Relaxed point defects in Sr3CoN3 (P63/m)

Each is one defect in a periodic cell, named by the atoms that it adds and removes. Nearby atoms may have rearranged, and its site needn't be the most stable one. Unless it was free, the lattice is the bulk crystal's, which may come from another functional.

One N vacancy (Co16N47Sr48, net moment 1 μB), relaxed in r2SCAN:
111
Lattice="-7.6159 -0.0059 10.5534 0 0 -21.1067 -0.0102 -13.1752 0" pbc="T T T"
N -0.779 -10.461 -19.796
Co -0.03 -8.808 -19.792
N -2.769 -12.482 -17.149
Sr -0.823 -10.801 -17.149
Sr -1.364 -7.121 -17.149
N -1.842 -4.586 -17.149
Co -0.033 -4.419 -17.149
Sr -1.703 -1.917 -17.149
Sr -2.512 -12.69 -14.51
N -0.779 -10.461 -14.503
Sr -3.037 -9.011 -14.507
Co -0.03 -8.808 -14.506
N -1.087 -7.335 -14.506
Sr -2.143 -4.725 -14.506
N -4.573 -3.877 -14.502
Co -3.828 -2.221 -14.502
N -2.023 -2.047 -14.507
N -2.776 -12.475 -11.876
N -5.638 -11.183 -11.882
Co -3.833 -11.002 -11.877
Sr -0.82 -10.809 -11.868
N -3.088 -9.34 -11.851
Sr -5.529 -8.504 -11.881
Sr -1.333 -7.121 -11.872
N -6.573 -5.901 -11.872
N -1.819 -4.597 -11.865
Co -0.014 -4.418 -11.869
Sr -4.62 -4.221 -11.867
Sr -1.704 -1.916 -11.864
Sr -5.143 -0.542 -11.868
Sr -3.051 -9.011 -9.292
Sr -2.535 -12.682 -9.228
Sr -5.957 -11.319 -9.228
N -0.79 -10.456 -9.208
Co -0.031 -8.806 -9.206
N -5.84 -8.644 -9.235
N -1.086 -7.333 -9.219
Sr -6.305 -6.111 -9.225
Sr -2.152 -4.722 -9.222
N -4.581 -3.884 -9.23
Sr -6.848 -2.444 -9.245
Co -3.84 -2.227 -9.228
N -2.035 -2.046 -9.239
N -4.906 -0.758 -9.226
N -2.65 -12.495 -6.596
Co -3.919 -11.27 -6.596
N -5.678 -11.145 -6.596
Sr -0.719 -10.896 -6.596
Sr -5.564 -8.515 -6.596
Sr -1.251 -7.009 -6.596
N -6.618 -5.914 -6.596
N -1.765 -4.539 -6.596
Sr -4.616 -4.284 -6.596
N -6.885 -2.772 -6.596
Sr -1.695 -1.884 -6.596
Sr -5.219 -0.632 -6.596
Sr -2.535 -12.682 -3.963
Sr -5.957 -11.319 -3.964
N -0.79 -10.456 -3.984
Co -0.031 -8.806 -3.986
N -5.84 -8.644 -3.957
N -1.086 -7.333 -3.973
Sr -6.305 -6.111 -3.967
Sr -2.152 -4.722 -3.97
N -4.581 -3.884 -3.961
Co -3.84 -2.227 -3.964
N -2.035 -2.046 -3.953
N -4.906 -0.758 -3.966
Sr -3.051 -9.011 -3.899
Sr -6.848 -2.444 -3.946
N -2.776 -12.475 -1.315
N -5.638 -11.183 -1.309
Co -3.833 -11.002 -1.315
Sr -0.82 -10.809 -1.324
N -3.088 -9.34 -1.34
Sr -5.529 -8.504 -1.311
Sr -1.333 -7.121 -1.32
N -6.573 -5.901 -1.32
N -1.819 -4.597 -1.327
Co -0.014 -4.418 -1.323
Sr -4.62 -4.221 -1.325
N -6.888 -2.768 -1.315
Sr -1.704 -1.916 -1.327
Sr -5.143 -0.542 -1.324
Sr -2.512 -12.69 1.318
Sr -5.95 -11.316 1.31
Sr -3.037 -9.011 1.315
N -5.838 -8.635 1.326
N -1.087 -7.335 1.315
Sr -6.303 -6.094 1.315
Sr -2.143 -4.725 1.314
N -4.573 -3.877 1.31
Sr -6.838 -2.415 1.317
Co -3.828 -2.221 1.31
N -2.023 -2.047 1.316
N -4.88 -0.743 1.311
N -5.642 -11.197 3.958
Co -3.833 -11.013 3.958
N -3.09 -9.358 3.958
Sr -5.51 -8.502 3.958
N -6.557 -5.859 3.958
Co -7.583 -4.352 3.958
Sr -4.596 -4.204 3.958
N -6.848 -2.699 3.958
Sr -5.133 -0.552 3.958
Sr -5.95 -11.316 6.605
N -5.838 -8.635 6.589
Sr -6.303 -6.094 6.6
Sr -6.838 -2.415 6.598
N -4.88 -0.743 6.604
N -6.888 -2.768 9.23
